Relaxed surfaces of Pd2Te (Pnma)

Miller indices refer to the conventional cell with roughly a = 8.9 Å, b = 3.9 Å, c = 6.7 Å. A slab's termination, or an adsorbate's site, needn't be the most stable one. Unless it was free, the lattice is the bulk crystal's, which may come from another functional.

A (001) slab (16 Pd and 8 Te atoms), relaxed in r2SCAN with the first 10 atoms held:
24
Lattice="3.8991 0 0 0 8.871 0 0 0 27.3724" pbc="T T F"
Pd 0.975 8.204 11.427
Te 2.924 1.218 11.947
Te 2.924 5.653 12.122
Pd 0.975 3.769 12.641
Pd 2.924 7.805 13.625
Pd 0.975 1.066 13.747
Pd 2.924 5.102 14.731
Te 0.975 3.218 15.251
Te 0.975 7.653 15.425
Pd 2.924 0.667 15.945
Te 0.975 7.511 8.004
Te 0.975 3.681 8.376
Pd 2.924 5.565 8.422
Pd 2.924 8.28 9.536
Pd 0.975 1.385 9.56
Pd 2.924 3.333 10.38
Pd 0.975 5.625 10.366
Pd 2.924 3.246 17.007
Pd 0.975 5.538 16.992
Pd 0.975 0.591 17.837
Pd 2.924 7.486 17.812
Pd 0.975 3.306 18.95
Te 2.924 5.19 18.996
Te 2.924 1.36 19.368

A (011) slab (32 Pd and 16 Te atoms), relaxed in r2SCAN with the first 18 atoms held:
48
Lattice="7.6719 0 0 0 8.871 0 0 0 27.712" pbc="T T F"
Pd 4.256 5.501 11.677
Pd 0.42 7.805 11.677
Te 1.715 5.653 12.441
Te 5.551 7.653 12.441
Te 1.866 1.218 12.53
Te 5.702 3.218 12.53
Pd 6.997 1.066 13.294
Pd 3.161 3.37 13.294
Pd 4.113 0.667 13.856
Pd 0.277 3.769 13.856
Pd 5.158 5.102 14.473
Pd 1.322 8.204 14.473
Pd 2.275 5.501 15.035
Pd 6.111 7.805 15.035
Te 7.405 5.653 15.799
Te 3.57 7.653 15.799
Te 7.556 1.218 15.888
Te 3.72 3.218 15.888
Te 0.773 7.801 8.183
Te 4.397 1.451 8.531
Te 4.502 5.46 8.469
Te 0.64 3.052 8.593
Pd 7.23 5.478 8.622
Pd 3.41 7.891 8.676
Pd 6.962 0.801 9.208
Pd 3.047 3.568 9.596
Pd 5.855 3.38 9.714
Pd 1.973 1.039 9.884
Pd 1.892 6.016 9.874
Pd 5.773 7.339 9.875
Pd 5.004 1.102 11.135
Pd 7.064 5.207 11.365
Pd 3.122 7.991 11.466
Pd 2.418 0.933 16.582
Pd 1.171 3.42 16.798
Pd 5.165 1.076 16.988
Pd 5.984 3.911 17.216
Pd 3.236 5.335 17.572
Pd 0.369 5.57 18.365
Pd 7.316 1.852 18.6
Pd 3.819 7.809 18.583
Pd 6.661 7.97 18.61
Pd 4.006 3.144 18.946
Te 5.347 5.656 19.182
Pd 2.273 1.076 19.289
Te 1.455 3.503 19.632
Te 1.373 7.592 19.687
Te 5.063 0.931 19.814

A (210) slab (32 Pd and 16 Te atoms), relaxed in r2SCAN with the first 20 atoms held:
48
Lattice="6.6072 0 0 0 11.8113 0 0 0 26.0507" pbc="T T F"
Pd 2.259 0.614 11.269
Pd 1.045 6.52 11.269
Te 1.564 3.817 11.489
Te 1.739 9.723 11.489
Te 4.868 1.028 11.633
Te 5.043 6.933 11.633
Pd 5.562 4.231 11.853
Pd 4.348 10.137 11.853
Pd 3.243 5.532 12.997
Pd 0.061 11.438 12.997
Pd 3.365 2.644 13.054
Pd 6.546 8.55 13.054
Pd 1.045 3.946 14.198
Pd 2.259 9.851 14.198
Te 1.564 1.243 14.418
Te 1.739 7.149 14.418
Te 5.043 4.359 14.561
Te 4.868 10.265 14.561
Pd 5.562 1.657 14.781
Pd 4.348 7.562 14.781
Te 1.314 0.701 8.146
Te 1.989 6.607 8.146
Te 4.9 3.611 8.442
Te 5.011 9.516 8.442
Pd 4.451 0.827 8.931
Pd 5.46 6.732 8.931
Pd 2.545 2.71 9.125
Pd 0.587 4.681 9.099
Pd 0.759 8.615 9.125
Pd 2.717 10.587 9.099
Pd 3.388 5.193 10.026
Pd 6.522 11.099 10.026
Pd 0.002 2.14 10.062
Pd 3.302 8.046 10.062
Pd 3.305 0.13 15.988
Pd 3.219 2.983 16.024
Pd 6.605 6.036 15.988
Pd 0.085 8.889 16.024
Pd 4.063 5.467 16.926
Pd 5.848 11.373 16.926
Pd 6.02 3.496 16.952
Pd 3.891 9.401 16.952
Pd 1.148 1.444 17.12
Pd 2.156 7.35 17.12
Te 1.707 4.566 17.609
Te 1.596 10.471 17.609
Te 4.618 1.57 17.905
Te 5.293 7.475 17.905
